Relaxed crystal structures

Rb3SnBr6 (R-3), relaxed in r2SCAN+rVV10:
{"group": "R-3", "cell": {"a": 13.17, "c": 15.39}, "sites": [["Rb", "18f", 0.0158, 0.3893, 0.2528], ["Sn", "3a", 0, 0, 0], ["Sn", "3b", 0, 0, 0.5], ["Br", "18f", 0.0229, 0.1951, 0.3896], ["Br", "18f", 0.039, 0.8604, 0.9001]]}

Li3SnF6 (R-3), relaxed in r2SCAN+rVV10:
{"group": "R-3", "cell": {"a": 9.522, "c": 9.386}, "sites": [["Li", "18f", 0.0043, 0.2895, 0.2201], ["Sn", "3a", 0, 0, 0], ["Sn", "3b", 0, 0, 0.5], ["F", "18f", 0.0107, 0.2404, 0.4066], ["F", "18f", 0.1907, 0.1127, 0.1238]]}

Li6PbZnF12 (R-3), relaxed in r2SCAN+rVV10:
{"group": "R-3", "cell": {"a": 8.823, "c": 9.859}, "sites": [["Li", "18f", 0.0727, 0.3154, 0.2223], ["Pb", "3a", 0, 0, 0], ["Zn", "3b", 0, 0, 0.5], ["F", "18f", 0.0154, 0.2027, 0.3927], ["F", "18f", 0.1839, 0.1901, 0.1263]]}

PbZnH6F12 (R-3), relaxed in r2SCAN+rVV10:
{"group": "R-3", "cell": {"a": 9.282, "c": 9.491}, "sites": [["H", "18f", 0.1641, 0.3082, 0.5892], ["Pb", "3a", 0, 0, 0], ["Zn", "3b", 0, 0, 0.5], ["F", "18f", 0.1517, 0.1995, 0.6196], ["F", "18f", 0.1811, 0.4567, 0.5472]]}

Zn3TeO6 (R-3), relaxed in r2SCAN+rVV10:
{"group": "R-3", "cell": {"a": 8.559, "c": 10.486}, "sites": [["Zn", "18f", 0.0389, 0.2609, 0.2159], ["Te", "3a", 0, 0, 0], ["Te", "3b", 0, 0, 0.5], ["O", "18f", 0.0307, 0.2023, 0.4013], ["O", "18f", 0.1863, 0.1623, 0.1146]]}

Zn6SbIO12 (R-3), relaxed in r2SCAN+rVV10:
{"group": "R-3", "cell": {"a": 8.559, "c": 10.653}, "sites": [["Zn", "18f", 0.0284, 0.2483, 0.2175], ["Sb", "3a", 0, 0, 0], ["I", "3b", 0, 0, 0.5], ["O", "18f", 0.0479, 0.1993, 0.4009], ["O", "18f", 0.1871, 0.1722, 0.1181]]}

BiZn6IO12 (R-3), relaxed in r2SCAN+rVV10:
{"group": "R-3", "cell": {"a": 8.632, "c": 10.827}, "sites": [["Zn", "18f", 0.0282, 0.2463, 0.2216], ["Bi", "3a", 0, 0, 0], ["I", "3b", 0, 0, 0.5], ["O", "18f", 0.0543, 0.1986, 0.4011], ["O", "18f", 0.1914, 0.1775, 0.1259]]}

Zn3SeO6 (R-3), relaxed in r2SCAN+rVV10:
{"group": "R-3", "cell": {"a": 8.371, "c": 10.229}, "sites": [["Zn", "18f", 0.0417, 0.2609, 0.2126], ["Se", "3a", 0, 0, 0], ["Se", "3b", 0, 0, 0.5], ["O", "18f", 0.0314, 0.1945, 0.4034], ["O", "18f", 0.1846, 0.1536, 0.1076]]}

Zn6SbBrO12 (R-3), relaxed in r2SCAN+rVV10:
{"group": "R-3", "cell": {"a": 8.497, "c": 10.557}, "sites": [["Zn", "18f", 0.0302, 0.2501, 0.2184], ["Sb", "3a", 0, 0, 0], ["Br", "3b", 0, 0, 0.5], ["O", "18f", 0.0514, 0.1945, 0.4032], ["O", "18f", 0.1881, 0.173, 0.1183]]}

LiBiGa6O12 (R-3), relaxed in r2SCAN+rVV10:
{"group": "R-3", "cell": {"a": 8.576, "c": 10.045}, "sites": [["Ga", "18f", 0.0649, 0.3045, 0.2164], ["Bi", "3a", 0, 0, 0], ["Li", "3b", 0, 0, 0.5], ["O", "18f", 0.0145, 0.212, 0.393], ["O", "18f", 0.1861, 0.184, 0.1326]]}

BiZn6IO12 (Pa-3), relaxed in r2SCAN+rVV10:
{"group": "Pa-3", "cell": {"a": 9.701}, "sites": [["Bi", "4a", 0, 0, 0], ["I", "4b", 0.5, 0.5, 0.5], ["Zn", "24d", 0.2861, -0.0141, 0.2535], ["O", "24d", 0.131, 0.1475, 0.9033], ["O", "24d", 0.6278, 0.6279, 0.4295]]}

BiZn6IO12 (R-3), relaxed in r2SCAN+rVV10:
{"group": "R-3", "cell": {"a": 8.845, "c": 10.097}, "sites": [["Zn", "18f", 0.0435, 0.2731, 0.21], ["I", "3a", 0, 0, 0], ["Bi", "3b", 0, 0, 0.5], ["O", "18f", 0.0199, 0.2188, 0.4009], ["O", "18f", 0.1842, 0.1439, 0.1141]]}
